Relaxed structures: amorphous SiO2/HfO2 with an oxide layer of 75% In and 25% Y

Each slab has the added oxide between SiO2 below and HfO2 above. Learned potentials melted, quenched and relaxed it. DFT then relaxed only its middle, for up to 12 steps.

A slab (Hf24In6O108Si24Y2), relaxed in r2SCAN:
164
Lattice="10.5 0 0 0 10.5 0 0 0 29" pbc="T T F"
O 7.487 4.775 5.09
O 4.785 4.361 5.2
O 6.222 2.207 5.362
O 9.976 4.324 5.524
O 2.153 3.563 5.559
Si 6.265 3.812 5.649
O 9.567 6.902 5.556
O 0.274 1.742 5.849
O 1.538 8.068 5.776
Si 8.825 5.439 5.853
O 9.984 9.557 5.944
O 6.051 10.086 5.922
O 8.296 1.01 6.016
Si 0.625 3.317 6.094
Si 3.409 4.463 6.082
O 2.889 5.972 6.104
O 4.306 8.141 6.179
Si 6.728 1.001 6.346
Si 10.488 8.053 6.293
Si 9.77 0.587 6.437
Si 2.859 7.511 6.544
Si 5.507 8.925 6.926
O 6.395 3.799 7.269
O 8.242 5.737 7.34
O 6.797 7.999 7.364
O 0.604 3.731 7.648
O 3.838 4.085 7.616
O 0.049 7.833 7.945
O 9.853 0.628 8.044
O 6.477 1.127 7.974
O 2.609 7.785 8.128
Si 7.15 6.618 8.157
O 4.895 9.647 8.244
Si 5.287 4.387 8.278
O 5.663 5.964 8.345
Si 1.271 8.18 8.971
Si 5.653 0.302 9.097
Si 1.059 3.387 9.21
O 1.187 9.772 9.384
Si 0.028 0.428 9.468
O 7.783 6.976 9.563
O 2.612 3.167 9.655
O 4.5 1.195 9.805
O 0.498 1.962 9.82
O 5.162 3.717 9.756
O 0.614 4.651 10.133
O 6.711 10.236 10.184
Si 4.026 2.668 10.293
O 1.212 7.244 10.283
O 8.138 4.438 10.472
O 9.408 10.435 10.496
Si 8.024 6.025 10.831
Si 7.949 0.313 11.085
O 7.723 1.912 11.093
Si 0.479 6.024 11.059
O 9.471 6.47 11.387
Si 8.269 3.322 11.693
O 6.769 6.236 11.819
O 3.745 2.6 11.902
O 9.755 3.239 12.252
O 1.125 5.62 12.481
Y 1.349 3.371 12.598
O 7.952 10.18 12.556
O 7.135 3.807 12.776
Si 6.658 5.321 13.17
O 5.515 9.824 13.43
In 4.779 1.586 13.453
O 5.125 5.261 13.659
Si 7.027 10.31 13.878
O 3.237 0.265 14.028
O 2.747 7.448 14.025
O 7.735 5.985 14.146
O 6.746 1.397 14.219
O 1.196 2.006 14.205
O 2.627 4.476 14.312
Hf 4.014 8.816 14.507
Hf 1.328 6.135 14.595
Si 4.189 4.551 14.803
O 0.894 9.928 14.834
Si 1.869 0.679 14.863
O 4.71 3.01 14.983
O 7.64 9.525 15.127
O 0.015 4.588 15.322
O 10.196 7.185 15.312
O 5.34 7.917 15.664
Hf 8.726 5.663 15.766
In 6.406 2.406 16.246
O 7.501 4.178 16.246
O 4.299 5.37 16.165
O 2.372 1.267 16.309
In 0.774 2.866 16.253
In 0.882 8.613 16.364
O 3.14 8.966 16.366
O 1.869 6.569 16.552
O 5.74 0.471 16.803
Hf 6.853 8.852 16.792
O 9.974 1.428 16.858
O 7.591 6.867 16.995
Hf 3.899 7.013 17.188
In 3.746 0.158 17.559
O 5.777 3.507 17.966
O 1.634 3.773 17.95
O 5.168 8.8 18.084
O 8.545 9.279 18.052
O 1.177 9.682 18.121
O 9.065 4.734 18.279
Hf 6.911 5.192 18.29
Hf 9.745 0.491 18.507
In 0.854 5.598 18.498
O 5.163 6.287 18.62
O 2.607 7.017 18.883
O 8.16 1.653 19.043
O 3.415 1.488 19.134
O 10.497 7.243 19.3
O 0.206 1.833 19.658
O 7.3 6.814 19.732
Y 5.317 2.551 19.766
Hf 2.005 2.85 19.75
Hf 9.047 3.279 19.755
Hf 8.75 8.168 19.803
Hf 1.71 8.56 19.756
Hf 5.495 7.965 19.876
O 7.153 4.106 20.168
O 3.611 3.927 20.302
O 0.336 4.316 20.286
O 3.61 9.188 20.259
O 6.999 9.303 20.302
O 10.372 9.564 20.31
O 1.845 2.969 21.92
O 5.347 2.966 21.918
O 8.842 2.968 21.917
O 1.849 8.219 21.924
O 5.343 8.217 21.918
O 8.844 8.217 21.921
O 1.845 0.247 22.116
O 5.343 0.245 22.117
O 8.844 0.244 22.114
O 1.845 5.497 22.114
O 5.345 5.495 22.112
O 8.845 5.496 22.115
Hf 0.094 4.384 22.402
Hf 3.595 4.383 22.401
Hf 7.094 4.383 22.401
Hf 0.094 9.634 22.405
Hf 3.593 9.632 22.406
Hf 7.092 9.633 22.402
Hf 1.844 1.72 23.505
Hf 5.344 1.72 23.505
Hf 8.843 1.72 23.502
Hf 1.846 6.968 23.506
Hf 5.345 6.969 23.503
Hf 8.845 6.969 23.506
O 0.093 0.575 23.929
O 3.592 0.573 23.931
O 7.094 0.574 23.927
O 0.091 3.016 23.876
O 3.595 3.015 23.876
O 7.094 3.017 23.879
O 0.096 5.823 23.929
O 3.596 5.822 23.927
O 7.095 5.824 23.927
O 0.093 8.265 23.88
O 3.598 8.264 23.882
O 7.092 8.266 23.877

A slab (Hf24In6O108Si24Y2), relaxed in r2SCAN:
164
Lattice="10.5 0 0 0 10.5 0 0 0 29" pbc="T T F"
O 8.751 1.072 5.156
O 0.899 1.515 5.273
O 9.747 3.645 5.364
O 7.981 8.925 5.434
O 6.188 0.344 5.634
O 9.071 6.394 5.64
O 3.649 1.097 5.688
Si 9.928 2.061 5.744
Si 7.746 10.481 5.873
O 7.373 4.471 6.013
Si 8.949 4.845 6.145
Si 2.13 1.106 6.271
Si 8.864 7.868 6.315
O 10.311 8.581 6.394
Si 5.07 1.144 6.486
O 5.533 2.681 6.652
O 1.906 10.106 6.848
Si 6.373 3.944 7.163
O 9.815 1.931 7.373
O 2.064 2.247 7.405
O 8.029 0.079 7.479
O 5.334 5.141 7.504
Si 0.784 9.171 7.531
O 9.45 4.824 7.702
O 8.181 7.773 7.8
O 4.922 0.519 7.986
O 1.421 7.861 8.217
Si 9.256 0.728 8.312
O 7.304 3.575 8.457
O 10.433 10.126 8.543
O 3.167 4.187 8.653
Si 4.35 5.271 8.772
Si 2.384 2.801 8.868
O 3.718 6.763 8.852
Si 8.515 4.559 9.018
Si 2.673 7.892 9.249
Si 4.162 0.296 9.404
Si 7.836 7.498 9.384
O 3.281 9.399 9.366
O 7.802 5.9 9.514
O 3.235 1.629 9.636
O 1.049 2.995 9.697
O 8.838 1.178 9.829
O 5.276 5.038 10.008
O 6.405 7.917 10.158
O 9.035 8.195 10.168
O 9.414 4.158 10.306
O 5.192 0.196 10.63
O 2.069 7.375 10.677
Si 0.247 3.534 10.973
Si 9.203 1.093 11.424
Si 5.468 4.735 11.556
O 6.451 3.505 11.683
Si 5.852 7.695 11.69
O 10.196 10.312 11.749
In 5.911 1.568 11.858
O 10.248 2.279 11.878
O 1.258 4.386 11.903
O 3.949 4.358 12.034
O 4.249 8.059 11.974
In 9.803 8.216 11.98
O 5.983 6.147 12.18
Si 2.7 7.573 12.154
O 7.91 1.155 12.381
O 6.804 8.6 12.678
Si 2.577 4.648 12.832
O 1.55 8.528 12.828
O 2.939 1.169 12.965
O 9.72 6.464 13.047
In 1.265 0.13 13.054
O 2.534 6.272 13.135
O 5.568 2.084 13.884
O 8.086 4.375 13.884
O 9.169 9.003 13.96
Si 7.611 8.486 14.109
O 2.663 3.809 14.187
Si 8.735 5.776 14.23
In 7.516 2.536 14.435
Hf 3.612 2.058 14.528
O 7.569 6.939 14.547
Y 0.544 7.393 14.903
O 1.127 9.904 15.006
O 6.986 9.542 15.177
O 9.105 1.507 15.328
O 4.495 0.174 15.435
O 9.765 5.779 15.464
O 2.411 1.502 15.986
Hf 9.901 10.273 16.047
Si 5.743 9.899 16.158
O 2.124 7.877 16.3
O 9.633 8.366 16.521
Hf 2.783 9.821 16.526
O 6.853 2.751 16.615
O 4.922 8.588 16.615
In 8.86 2.424 17.317
O 6.378 0.207 17.437
O 1.022 0.042 17.503
O 3.833 3.244 17.601
O 9.023 0.311 17.815
O 0.332 2.81 17.81
O 0.353 5.97 17.89
O 3.779 6.049 17.944
O 3.825 0.704 17.952
Hf 2.128 2.047 18.026
Hf 5.46 2.189 17.971
O 7.349 6.419 17.994
Hf 1.995 7.098 18.239
Hf 9.27 7.246 18.201
In 5.442 7.327 18.19
O 3.04 8.836 18.491
O 8.558 3.662 18.938
O 0.484 8.293 19.039
O 5.704 3.676 19.302
O 8.57 8.766 19.332
Hf 3.823 4.691 19.442
Hf 0.078 10.202 19.385
Hf 7.381 10.272 19.373
Y 0.213 4.416 19.456
Hf 7.28 5.03 19.543
O 5.684 8.972 19.479
O 2.236 3.439 19.551
Hf 4.025 10.101 19.613
O 1.931 0.708 19.856
O 5.605 1.039 19.873
O 2.175 6.061 19.99
O 5.476 6.11 20.008
O 9.053 6.06 19.985
O 8.998 0.883 20.096
O 3.784 4.944 21.634
O 7.286 4.946 21.632
O 0.292 4.952 21.637
O 0.285 10.201 21.632
O 3.786 10.196 21.629
O 7.29 10.195 21.63
O 0.288 2.229 21.823
O 3.787 2.222 21.826
O 7.289 2.222 21.826
O 0.289 7.477 21.826
O 3.787 7.471 21.828
O 7.289 7.471 21.826
Hf 2.035 1.111 22.112
Hf 5.537 1.109 22.113
Hf 9.039 1.109 22.115
Hf 2.037 6.359 22.12
Hf 5.537 6.358 22.117
Hf 9.04 6.36 22.116
Hf 0.289 3.695 23.218
Hf 3.787 3.693 23.217
Hf 7.288 3.693 23.215
Hf 0.289 8.947 23.216
Hf 3.789 8.945 23.214
Hf 7.29 8.944 23.215
O 2.036 2.545 23.641
O 5.538 2.545 23.64
O 9.04 2.546 23.643
O 2.038 4.988 23.596
O 5.536 4.986 23.59
O 9.035 4.987 23.587
O 2.038 7.799 23.644
O 5.538 7.796 23.64
O 9.039 7.796 23.643
O 2.036 10.239 23.584
O 5.537 10.237 23.586
O 9.036 10.238 23.59

A slab (Hf24In6O108Si24Y2), relaxed in r2SCAN:
164
Lattice="10.5 0 0 0 10.5 0 0 0 30" pbc="T T F"
O 8.5 3.417 5.348
O 6.526 1.433 5.866
Si 7.221 2.867 6.267
O 3.839 0.305 6.436
O 5.876 3.805 6.48
Si 9.366 3.855 6.737
Si 5.399 0.698 6.832
O 9.153 5.465 6.89
O 0.466 3.497 6.957
O 6.089 9.77 7.1
O 1.533 9.385 7.287
Si 2.679 0.043 7.584
O 8.234 2.994 7.62
O 3.312 3.668 7.58
O 7.688 7.738 7.678
O 1.906 1.447 7.816
Si 4.943 3.433 7.791
Si 1.785 3.06 7.882
O 5.182 1.82 8.023
Si 8.811 6.591 8.011
O 10.291 7.312 8.203
Si 6.584 8.789 8.268
Si 1.046 8.331 8.466
O 2.461 7.602 8.909
O 5.242 8.067 8.89
O 3.459 9.999 8.93
O 5.672 4.279 8.971
O 8.081 5.749 9.208
O 7.314 9.8 9.316
O 1.367 3.552 9.379
Si 3.756 8.474 9.461
O 0.505 9.265 9.68
Si 6.983 4.721 9.915
O 7.768 3.399 10.348
Si 7.977 9.948 10.794
Si 1.785 3.548 10.901
Si 10.274 8.397 10.936
O 3.931 8.546 11.047
O 8.664 8.482 10.991
O 9.33 0.401 11.158
O 3.284 4.051 11.185
O 10.475 6.764 11.159
O 1.66 1.968 11.256
O 6.43 5.407 11.344
In 6.938 2.084 11.585
O 6.835 0.067 11.709
O 0.885 4.481 11.868
O 5.014 2.279 11.987
O 0.462 9.005 12.27
Si 0.055 5.727 12.425
Si 4.043 3.41 12.485
Si 3.708 9.134 12.511
O 2.945 0.049 12.558
Si 9.663 0.839 12.719
Si 2.091 1.401 12.702
O 9.031 2.363 12.666
Si 6.252 5.159 12.96
O 9.338 4.987 13.205
O 2.744 8.015 13.214
O 4.713 4.663 13.275
O 0.646 1.102 13.4
O 2.916 2.616 13.415
O 7.087 3.741 13.356
Si 1.18 8.223 13.475
O 5.011 9.158 13.455
Si 8.681 3.585 13.69
O 0.597 6.701 13.676
O 8.852 10.431 13.721
O 6.757 6.219 14.02
O 0.989 9.189 14.748
Si 4.88 8.894 15.049
O 8.899 3.066 15.205
In 8.275 9.681 15.45
O 4.642 7.348 15.466
O 3.58 9.741 15.597
O 6.311 9.129 15.755
O 8.846 7.754 15.938
Si 2.043 9.351 16.002
Y 6.818 6.753 16.12
O 5.616 2.152 16.174
O 1.909 2.669 16.197
In 3.321 6.196 16.449
Y 0.054 1.909 16.474
In 7.016 3.504 16.501
In 0.018 6.774 16.456
O 1.914 7.869 16.633
In 3.763 2.575 16.789
O 1.486 5.318 16.805
O 1.447 0.014 16.913
O 8.819 0.435 16.917
O 5.163 5.071 16.866
O 8.284 5.137 16.86
O 3.535 1.233 18.556
O 3.408 6.394 18.614
O 6.818 6.461 18.614
O 10.286 6.475 18.557
O 10.483 1.3 18.651
O 3.368 3.874 18.655
O 6.871 3.855 18.714
O 10.339 3.937 18.708
O 6.873 9.195 18.718
O 6.817 1.174 18.751
O 3.422 9.232 18.791
O 10.376 9.247 18.801
Hf 8.613 0.016 18.917
Hf 1.57 5.177 18.937
Hf 5.15 5.225 19.013
Hf 8.591 5.218 18.956
Hf 1.639 10.448 19.007
Hf 5.173 10.478 19.127
Hf 10.402 2.586 20.243
Hf 3.354 7.808 20.22
Hf 6.885 7.836 20.22
Hf 10.333 7.852 20.23
Hf 6.896 2.521 20.274
Hf 3.397 2.553 20.251
O 1.583 6.671 20.335
O 1.699 1.413 20.445
O 8.678 1.433 20.419
O 8.61 6.674 20.415
O 5.108 6.698 20.452
O 5.101 1.396 20.579
O 1.644 3.95 20.646
O 5.122 3.945 20.656
O 8.602 3.954 20.662
O 1.635 9.179 20.686
O 5.155 9.207 20.709
O 8.603 9.201 20.676
O 3.376 2.803 22.363
O 6.873 2.807 22.366
O 10.379 2.81 22.361
O 3.378 8.054 22.354
O 6.877 8.058 22.358
O 10.377 8.06 22.362
O 10.379 0.086 22.549
O 3.379 0.081 22.557
O 6.879 0.086 22.551
O 3.377 5.328 22.55
O 6.879 5.333 22.553
O 10.376 5.337 22.56
Hf 1.624 4.218 22.845
Hf 5.127 4.214 22.844
Hf 8.628 4.22 22.847
Hf 1.628 9.468 22.84
Hf 5.129 9.468 22.841
Hf 8.629 9.469 22.841
Hf 3.378 1.552 23.947
Hf 6.879 1.551 23.947
Hf 10.379 1.553 23.943
Hf 3.379 6.802 23.938
Hf 6.878 6.804 23.942
Hf 10.378 6.807 23.947
O 1.624 2.845 24.319
O 5.123 2.847 24.323
O 8.63 2.845 24.317
O 1.63 8.097 24.313
O 5.127 8.097 24.312
O 8.627 8.099 24.315
O 1.627 0.403 24.369
O 5.131 0.405 24.368
O 8.629 0.404 24.369
O 1.63 5.656 24.371
O 5.128 5.655 24.364
O 8.626 5.657 24.375

A slab (Hf24In6O108Si24Y2), relaxed in r2SCAN:
164
Lattice="10.5 0 0 0 10.5 0 0 0 29" pbc="T T F"
O 8.848 3.365 5.24
O 1.021 2.878 5.26
O 9.662 0.844 5.39
O 3.728 3.622 5.425
O 1.872 5.429 5.447
O 8.934 8.699 5.387
O 8.555 5.945 5.469
O 5.6 1.878 5.728
O 6.349 4.383 5.722
Si 10.038 2.383 5.78
Si 2.183 3.877 5.855
Si 7.954 4.515 5.986
O 3.03 7.819 6.074
Si 8.817 10.15 6.122
Si 5.149 3.364 6.173
Si 9.135 7.288 6.189
O 4.617 9.996 6.242
O 7.244 10.468 6.239
Si 1.817 6.752 6.402
O 0.26 7.228 6.366
Si 5.798 0.552 6.619
Si 4.233 8.568 6.909
O 5.679 7.827 7.104
O 10.024 2.492 7.408
O 2.139 3.711 7.476
O 8.223 7.359 7.548
O 8.171 4.303 7.601
O 9.385 9.998 7.623
O 4.959 3.397 7.801
O 2.187 6.271 7.913
O 5.723 0.973 8.201
Si 9.48 3.697 8.35
Si 6.803 7.678 8.273
O 3.749 8.803 8.423
O 1.15 9.013 8.421
O 0.044 4.913 8.452
Si 1.66 4.864 8.508
Si 10.202 9.527 8.904
Si 5.379 2.371 8.974
Si 2.48 9.23 9.323
O 6.411 6.456 9.351
O 6.841 8.774 9.517
O 9.592 8.268 9.732
O 2.502 0.292 9.753
O 9.344 3.073 9.822
O 10.258 0.248 9.96
O 4.137 2.203 9.95
O 6.53 2.877 9.992
O 2.163 4.559 9.977
Si 6.603 7.494 10.6
O 2.349 8.305 10.662
Si 3.123 1.348 10.828
Si 9.286 8.081 11.31
Si 9.548 3.128 11.429
Si 1.878 4.121 11.52
O 7.955 7.19 11.467
Si 10.139 0.19 11.578
O 2.206 2.476 11.567
Si 6.724 2.642 11.604
O 5.409 7.88 11.604
O 0.247 4.14 11.821
O 6.821 1.065 11.927
O 8.993 9.573 11.941
O 3.803 0.417 11.97
O 8.079 3.457 12.024
O 0.145 7.527 12.011
Si 1.499 8.44 12.05
O 9.903 1.673 12.082
O 1.027 10.03 12.175
In 5.66 9.955 12.17
O 2.684 5.137 12.436
O 5.547 3.346 12.501
Y 4.065 6.647 13.327
O 2.449 8.211 13.312
O 4.95 9.285 13.945
Si 5.052 3.297 14.046
Y 2.918 10.485 14.061
O 4.297 1.894 14.4
O 4.364 4.708 14.458
O 6.042 6.844 14.546
O 1.044 0.762 14.745
O 6.213 3.352 15.235
Hf 5.412 8.56 15.783
Hf 5.717 5.442 15.907
O 4.024 6.933 15.897
In 5.586 1.326 16.011
O 9.579 6.606 15.996
O 6.775 10.109 16.039
Hf 0.574 1.953 16.11
O 9.556 3.322 16.058
O 3.794 10.169 16.108
O 1.834 3.566 16.176
In 0.333 5.069 16.182
O 6.689 7.441 17.01
O 7.136 4.91 17.432
O 9.748 1.339 17.638
O 1.88 1.439 17.636
O 7.049 1.76 17.607
O 4.527 4.89 17.631
In 8.151 10.386 17.639
Hf 8.511 6.764 17.663
O 4.411 1.756 17.761
In 3.265 6.904 17.833
Hf 8.428 3.288 17.937
O 1.875 5.397 17.937
O 4.6 8.684 17.898
O 9.274 8.677 17.852
Hf 3.011 3.37 17.987
O 9.569 5.004 18.027
O 1.887 8.475 18.074
Hf 3.12 10.223 18.133
O 6.776 10.185 19.227
Hf 5.75 1.608 19.338
Hf 5.819 5.013 19.304
Hf 0.245 8.774 19.298
Hf 0.463 1.502 19.363
O 1.661 3.225 19.427
In 0.516 5.022 19.448
Hf 5.892 8.366 19.397
O 6.916 3.349 19.525
O 7.048 6.724 19.482
O 1.614 10.367 19.596
O 9.541 3.087 19.709
O 4.391 6.769 19.744
O 9.937 6.926 19.7
O 4.353 3.374 19.765
O 9.585 10.396 19.826
O 4.304 10.497 19.785
O 0.271 1.585 21.436
O 0.271 5.08 21.439
O 0.271 8.586 21.437
O 5.523 1.588 21.455
O 5.521 5.087 21.454
O 5.524 8.582 21.454
O 2.995 1.584 21.642
O 8.242 1.581 21.639
O 2.997 5.081 21.645
O 8.242 5.083 21.633
O 2.998 8.586 21.644
O 8.243 8.581 21.63
Hf 4.113 3.332 21.941
Hf 9.36 3.333 21.917
Hf 4.114 6.834 21.938
Hf 9.362 6.832 21.917
Hf 4.112 10.335 21.937
Hf 9.36 10.332 21.916
Hf 1.519 1.582 23.025
Hf 6.778 1.58 23.037
Hf 1.523 5.079 23.027
Hf 6.779 5.082 23.034
Hf 1.522 8.583 23.025
Hf 6.78 8.579 23.032
O 0.228 3.332 23.392
O 5.484 3.336 23.414
O 0.229 6.833 23.392
O 5.483 6.834 23.414
O 7.927 6.832 23.448
O 0.227 10.338 23.391
O 5.483 10.335 23.409
O 2.671 3.33 23.462
O 7.927 3.333 23.45
O 2.669 6.832 23.454
O 2.668 10.333 23.458
O 7.926 10.326 23.451

A slab (Hf24In6O108Si24Y2), relaxed in r2SCAN:
164
Lattice="10.5 0 0 0 10.5 0 0 0 29" pbc="T T F"
O 0.058 4.29 5.229
O 0.013 8.662 5.221
O 9.067 2.102 5.337
O 8.322 10.027 5.299
O 1.52 6.485 5.471
O 8.272 7.332 5.494
O 6.614 1.457 5.618
O 2.605 4.09 5.594
O 2.578 8.879 5.56
O 8.034 4.657 5.691
Si 9.26 3.594 5.897
Si 1.286 8.006 5.949
Si 9.034 8.709 5.87
Si 8.101 0.973 5.973
Si 1.323 4.971 5.968
O 4.821 10.1 5.984
O 4.25 2.17 6.078
O 4.728 7.453 6.115
O 4.949 4.838 6.416
Si 3.943 8.838 6.41
Si 5.319 1.043 6.474
Si 3.852 3.66 6.506
Si 8.076 6.075 6.498
Si 5.199 6.271 7.12
O 6.773 6.34 7.382
O 9.481 3.463 7.515
O 9.126 8.83 7.495
O 8.233 0.871 7.596
O 1.112 4.947 7.596
O 9.29 6.03 7.579
O 1.049 8.034 7.561
O 3.565 8.89 7.989
O 5.707 0.946 8.064
O 3.523 3.583 8.066
Si 10.117 4.784 8.219
Si 10.39 8.672 8.497
O 4.507 6.543 8.568
Si 7.152 0.854 8.815
O 1.491 1.993 8.843
O 0.302 10.185 8.952
Si 2.424 3.217 9.135
Si 4.004 7.948 9.24
O 7.21 2.224 9.656
O 10.447 4.884 9.763
O 10.112 7.822 9.809
O 7.293 10.053 9.78
Si 0.566 0.973 9.891
O 2.749 7.513 10.139
O 5.115 8.738 10.082
O 9.719 1.853 10.158
O 2.523 3.773 10.573
Si 8.349 2.467 10.762
O 8.435 4.062 10.981
Si 6.257 9.48 10.965
O 1.293 0.68 11.257
Si 9.761 4.913 11.253
Si 10.138 7.888 11.428
O 5.803 0.361 11.719
Si 2.568 7.306 11.746
O 9.536 6.408 11.771
O 1.144 8.063 12.044
Si 2.025 4.188 12.133
O 2.313 5.762 12.11
O 6.745 8.486 12.149
O 9.474 9.186 12.084
O 7.963 1.808 12.172
O 0.338 4.068 12.178
O 3.734 7.987 12.517
Si 6.623 1.145 12.9
O 2.7 3.299 13.211
Y 0.803 10.331 13.24
O 8.001 4.385 13.635
O 5.752 2.127 13.783
In 5.205 8.141 13.835
In 8.251 8.838 13.801
O 7.354 0.239 14.04
In 9.512 3.212 14.1
O 10.405 1.509 14.474
O 9.585 7.172 14.472
O 4.878 10.069 14.536
Y 4.241 3.35 14.832
O 4.441 5.538 14.751
O 1.926 9.111 14.769
O 9.917 9.601 14.806
O 6.911 7.667 14.944
In 8.163 5.814 15.038
O 10.166 4.553 15.522
O 2.021 6.403 15.695
Hf 0.483 7.875 15.681
Hf 6.135 0.811 15.794
O 4.246 7.877 15.796
Si 3.654 6.345 15.885
O 3.855 1.38 15.959
Hf 3.372 9.916 15.967
Hf 9.859 0.521 16.306
O 6.062 2.792 16.439
O 2.683 3.748 16.384
O 7.891 0.065 16.607
O 1.45 0.704 16.683
O 7.095 5.675 16.786
Hf 1.021 4.824 16.857
In 6.174 7.749 17.101
O 0.047 9.152 17.123
O 5.375 9.924 17.078
O 8.687 2.606 17.199
O 3.982 5.942 17.415
O 0.087 6.563 17.415
Hf 2.58 2.069 17.619
Hf 7.126 3.945 17.711
O 2.963 9.44 17.898
O 0.858 3.243 18.072
O 7.987 7.941 18.219
O 9.824 0.576 18.5
O 4.111 1.497 18.661
Hf 1.148 9.631 18.754
In 8.137 9.916 18.82
O 8.951 4.628 18.862
O 5.145 8.02 18.904
Hf 9.662 2.629 18.96
Hf 9.351 6.718 19.118
Hf 4.711 10.15 19.143
O 6.542 0.619 19.337
Hf 3.748 6.503 19.327
O 1.588 1.013 19.36
O 6.26 4.622 19.378
O 2.405 5.012 19.647
O 10.447 8.299 19.701
O 2.424 7.836 19.858
O 8.325 2.275 20.527
O 0.314 2.782 20.768
O 3.366 10.35 20.768
O 0.005 5.975 20.853
O 8.296 7.086 20.956
O 8.468 9.917 21.012
O 4.88 6.3 21.073
O 5.784 9.674 21.154
Hf 1.387 4.469 21.318
Hf 6.371 4.782 21.339
Hf 6.813 1.02 21.421
Hf 1.673 1.124 21.354
O 5.676 2.86 21.494
Hf 1.279 7.731 21.576
O 0.821 9.7 21.69
O 2.7 3.02 21.845
Hf 6.951 8.203 22.101
Hf 9.371 2.705 22.264
O 2.315 5.926 22.324
O 8.004 4.2 22.386
Hf 9.159 6.013 22.481
Hf 4.159 9.84 22.557
Hf 9.544 9.983 22.723
O 6.881 6.276 22.788
O 2.862 8.253 22.783
O 8.193 1.161 22.93
O 0.192 1.255 22.874
Hf 4.286 2.61 22.927
O 10.467 4.393 22.907
Hf 4.169 6.513 22.887
O 5.477 0.921 23.047
O 10.242 7.673 22.967
O 2.964 0.902 23.087
O 5.248 8.226 23.32
O 4.617 4.56 23.402
O 8.01 8.961 23.494

A slab (Hf24In6O108Si24Y2), relaxed in r2SCAN:
164
Lattice="10.5 0 0 0 10.5 0 0 0 29" pbc="T T F"
O 4.976 3.59 5.322
O 7.311 4.863 5.373
O 5.118 6.359 5.382
O 6.064 8.851 5.434
O 5.819 0.955 5.523
O 8.697 2.614 5.628
O 8.28 0.032 5.654
O 0.345 1.408 5.7
O 3.318 1.573 5.8
Si 5.746 4.946 5.838
O 3.46 8.271 6.037
Si 4.845 2.131 6.073
O 9.864 5.05 6.131
Si 5.002 7.804 6.111
Si 6.719 10.214 6.058
Si 9.296 1.217 6.204
Si 8.514 4.124 6.185
Si 1.825 1.175 6.378
O 1.703 10.051 6.383
O 1.164 7.209 6.589
Si 2.095 8.552 6.863
Si 0.31 5.913 7.163
O 5.679 4.941 7.471
O 5.481 2.404 7.583
O 1.847 2.175 7.666
O 7.958 3.794 7.682
O 5.318 7.782 7.711
O 6.62 9.999 7.696
O 9.252 0.925 7.833
O 1.253 4.799 7.895
Si 6.4 3.652 8.155
O 9.771 6.56 8.188
O 2.117 8.838 8.462
Si 1.799 3.466 8.644
Si 5.643 9.071 8.645
O 8.858 8.914 8.862
O 4.357 10.012 8.963
Si 9.006 0.014 9.143
Si 9.306 7.432 9.483
O 3.02 4.059 9.603
Si 3.058 9.359 9.599
O 6.393 3.65 9.735
O 0.903 2.753 9.843
O 10.38 0.276 9.961
O 7.821 0.642 10.098
O 8.039 6.584 10.063
O 6.114 8.571 10.088
O 3.33 7.971 10.331
O 2.536 0 10.59
Si 0.231 1.636 10.785
O 10.351 7.505 10.763
Si 3.159 4.333 11.235
O 9.37 2.373 11.277
Si 6.131 3.786 11.294
Si 8.061 1.428 11.521
Si 7.692 6.419 11.644
O 4.579 3.601 11.683
O 3.286 5.906 11.718
Si 5.996 8.76 11.719
O 6.64 5.201 11.851
Si 3.331 7.522 11.857
O 6.834 2.462 11.981
O 2.036 3.66 12.13
O 5.911 10.301 12.057
O 0.822 0.821 12.178
O 7.24 7.857 12.223
Si 2.194 10.392 12.152
Si 10.29 7.076 12.41
O 8.998 6.065 12.503
O 4.759 7.943 12.451
O 2.311 8.733 12.591
O 8.41 0.516 12.772
O 0.957 6.167 13.004
O 3.235 0.522 13.175
O 10.059 8.453 13.247
Y 5.302 1.218 13.494
Hf 1.318 4.288 13.918
Hf 9.813 10.259 13.955
O 0.216 2.816 14.564
O 1.108 0.085 14.846
O 5.033 9.897 14.775
O 2.807 3.071 14.864
Hf 3.096 9.643 14.911
O 6.514 1.379 15.302
O 7.047 8.014 15.291
O 8.722 10.347 15.521
O 5.452 4.544 15.58
O 1.695 5.24 15.633
Hf 1.47 1.916 15.881
In 6.771 6.144 15.874
O 3.096 7.962 15.868
Hf 6.791 9.802 15.964
O 8.232 4.668 16.095
O 3.067 0.518 16.327
In 6.856 3.105 16.291
In 3.564 4.394 16.473
In 1.613 6.877 16.933
O 10.147 6.537 17.317
O 0.119 2.382 17.403
O 2.751 2.762 17.605
O 5.93 6.708 17.711
O 5.219 9.83 17.703
O 5.479 2.48 17.838
O 7.731 9.455 17.779
Hf 9.452 4.573 17.872
O 3.205 5.86 17.868
In 4.141 7.777 17.934
Hf 3.996 1.081 18.032
O 10.335 9.626 17.954
In 9.203 0.923 18.148
O 8.063 2.975 18.176
Hf 9.111 7.939 18.434
O 2.232 8.4 18.433
O 8.217 5.855 18.699
O 2.467 0.669 19.208
O 7.607 0.82 19.525
Y 1.365 2.642 19.473
Hf 1.141 9.636 19.517
Hf 6.447 9.67 19.454
Hf 6.531 2.559 19.572
O 10.385 4.253 19.604
Hf 6.499 6.31 19.609
O 7.598 8.044 19.816
O 10.46 0.945 19.9
O 5.118 0.967 19.878
O 5.777 4.43 19.911
O 5.078 7.961 19.871
O 10.351 8.022 19.927
O 3.338 2.691 21.52
O 8.589 2.687 21.519
O 3.341 6.184 21.515
O 8.588 6.189 21.515
O 3.338 9.701 21.512
O 8.587 9.7 21.511
O 0.614 2.689 21.718
O 5.864 2.686 21.709
O 0.611 6.186 21.712
O 5.862 6.182 21.715
O 0.611 9.691 21.708
O 5.861 9.686 21.712
Hf 4.745 0.937 22.001
Hf 9.995 0.939 22.003
Hf 4.745 4.433 22.006
Hf 9.997 4.436 22.006
Hf 4.751 7.935 22.002
Hf 9.998 7.939 21.999
Hf 2.082 2.688 23.106
Hf 7.329 2.684 23.101
Hf 2.083 6.186 23.097
Hf 7.333 6.183 23.1
Hf 2.082 9.691 23.096
Hf 7.333 9.688 23.097
O 0.929 0.936 23.53
O 3.371 0.939 23.474
O 6.178 0.937 23.526
O 8.62 0.936 23.476
O 0.933 4.44 23.532
O 3.373 4.438 23.478
O 6.181 4.432 23.531
O 8.621 4.438 23.474
O 0.936 7.939 23.52
O 3.375 7.94 23.467
O 6.186 7.934 23.527
O 8.625 7.94 23.468
